Relaxed surfaces of Rh2NbAl (P4/mmm)

Miller indices refer to the conventional cell with roughly a = 2.9 Å, c = 7.0 Å. A slab's termination, or an adsorbate's site, needn't be the most stable one. Unless it was free, the lattice is the bulk crystal's, which may come from another functional.

A (102) slab (7 Al, 7 Nb and 14 Rh atoms), relaxed in r2SCAN:
28
Lattice="2.8873 0 0 0 9.0158 0 0 0 28.3117" pbc="T T F"
Rh 0 3.917 7.448
Al 1.444 1.775 7.461
Nb 1.444 6.266 7.668
Rh 0 8.625 7.667
Rh 0 1.952 9.588
Nb 1.444 4.342 9.722
Al 1.444 8.882 9.703
Rh 0 6.759 9.863
Rh 0 0.127 11.817
Nb 1.444 2.532 11.888
Al 1.444 7.048 11.985
Rh 0 4.927 12.053
Rh 0 7.326 14.069
Nb 1.444 0.694 14.156
Rh 0 3.078 14.243
Al 1.444 5.202 14.156
Al 1.444 3.355 16.327
Rh 0 5.476 16.258
Nb 1.444 7.871 16.424
Rh 0 1.261 16.495
Rh 0 3.644 18.449
Al 1.444 1.522 18.608
Nb 1.444 6.062 18.59
Rh 0 8.452 18.724
Rh 0 1.778 20.645
Nb 1.444 4.137 20.644
Rh 0 6.486 20.864
Al 1.444 8.628 20.851

A (103) slab (14 Al, 14 Nb and 28 Rh atoms), relaxed in r2SCAN:
56
Lattice="2.8873 0 0 0 22.1782 0 0 0 27.3994" pbc="T T F"
Al 1.444 1.474 7.508
Rh 0 3.456 7.724
Rh 0 14.414 7.828
Nb 1.444 5.587 8.491
Nb 1.444 16.495 8.528
Rh 0 7.84 8.991
Rh 0 18.789 8.974
Al 1.444 20.885 9.124
Al 1.444 9.947 9.168
Rh 0 0.774 9.39
Rh 0 11.999 9.454
Nb 1.444 3.202 10.052
Nb 1.444 14.307 10.126
Rh 0 5.562 10.745
Rh 0 16.616 10.788
Al 1.444 7.676 11.037
Al 1.444 18.74 11.034
Rh 0 9.764 11.335
Rh 0 20.823 11.314
Nb 1.444 1.007 11.797
Nb 1.444 12.103 11.764
Rh 0 3.284 12.445
Rh 0 14.347 12.504
Al 1.444 5.393 12.834
Al 1.444 16.461 12.883
Rh 0 7.49 13.153
Rh 0 18.557 13.152
Nb 1.444 9.774 13.7
Nb 1.444 20.863 13.7
Rh 0 0.99 14.247
Rh 0 12.058 14.247
Al 1.444 3.086 14.516
Al 1.444 14.155 14.565
Rh 0 5.2 14.895
Rh 0 16.263 14.954
Nb 1.444 7.444 15.635
Nb 1.444 18.541 15.603
Rh 0 9.783 16.064
Rh 0 20.903 16.085
Al 1.444 0.807 16.365
Al 1.444 11.871 16.363
Rh 0 2.932 16.612
Rh 0 13.985 16.654
Nb 1.444 5.24 17.273
Nb 1.444 16.345 17.347
Rh 0 7.549 17.946
Rh 0 18.773 18.009
Al 1.444 9.601 18.231
Al 1.444 20.841 18.276
Rh 0 0.758 18.426
Rh 0 11.707 18.408
Nb 1.444 3.052 18.872
Nb 1.444 13.96 18.908
Rh 0 5.133 19.571
Rh 0 16.091 19.675
Al 1.444 18.074 19.892

A (001) slab (4 Al, 4 Nb and 8 Rh atoms), relaxed in r2SCAN:
16
Lattice="2.8873 0 0 0 5.7746 0 0 0 28.6275" pbc="T T F"
Al 1.444 4.331 7.711
Rh 0 0.084 8.986
Rh 0 2.804 8.986
Nb 1.444 4.331 10.765
Nb 1.444 1.444 10.937
Rh 0 2.906 12.753
Rh 0 5.756 12.753
Al 1.444 1.444 14.287
Al 1.444 4.331 14.341
Rh 0 0.019 15.874
Rh 0 2.869 15.874
Nb 1.444 4.331 17.691
Nb 1.444 1.444 17.862
Rh 0 2.971 19.642
Rh 0 5.691 19.642
Al 1.444 1.444 20.916

A (101) slab (12 Al, 12 Nb and 24 Rh atoms), relaxed in r2SCAN:
48
Lattice="2.8873 0 0 0 15.0033 0 0 0 30.7693" pbc="T T F"
Nb 1.444 14.312 7.624
Rh 0 12.132 8.081
Rh 0 4.776 8.203
Al 1.444 2.755 8.696
Al 1.444 10.093 8.676
Rh 0 0.747 9.387
Rh 0 8.109 9.481
Nb 1.444 5.844 10.116
Nb 1.444 13.361 10.065
Rh 0 3.526 10.697
Rh 0 10.973 10.658
Al 1.444 1.522 11.376
Al 1.444 8.994 11.355
Rh 0 7.012 12.137
Rh 0 14.548 12.127
Nb 1.444 12.208 12.688
Nb 1.444 4.676 12.809
Rh 0 2.377 13.314
Rh 0 9.891 13.304
Al 1.444 7.92 14.045
Al 1.444 0.405 14.069
Rh 0 5.944 14.804
Rh 0 13.416 14.778
Nb 1.444 3.625 15.363
Nb 1.444 11.101 15.407
Rh 0 1.31 15.992
Rh 0 8.782 15.965
Al 1.444 6.806 16.724
Al 1.444 14.321 16.701
Rh 0 4.835 17.466
Rh 0 12.349 17.456
Nb 1.444 10.049 17.96
Nb 1.444 2.518 18.081
Rh 0 0.177 18.643
Rh 0 7.714 18.632
Al 1.444 5.732 19.414
Al 1.444 13.204 19.393
Rh 0 3.753 20.111
Rh 0 11.2 20.073
Nb 1.444 1.365 20.704
Nb 1.444 8.882 20.654
Rh 0 6.616 21.288
Rh 0 13.979 21.383
Al 1.444 4.633 22.093
Al 1.444 11.971 22.073
Rh 0 9.95 22.566
Rh 0 2.594 22.688
Nb 1.444 0.414 23.145
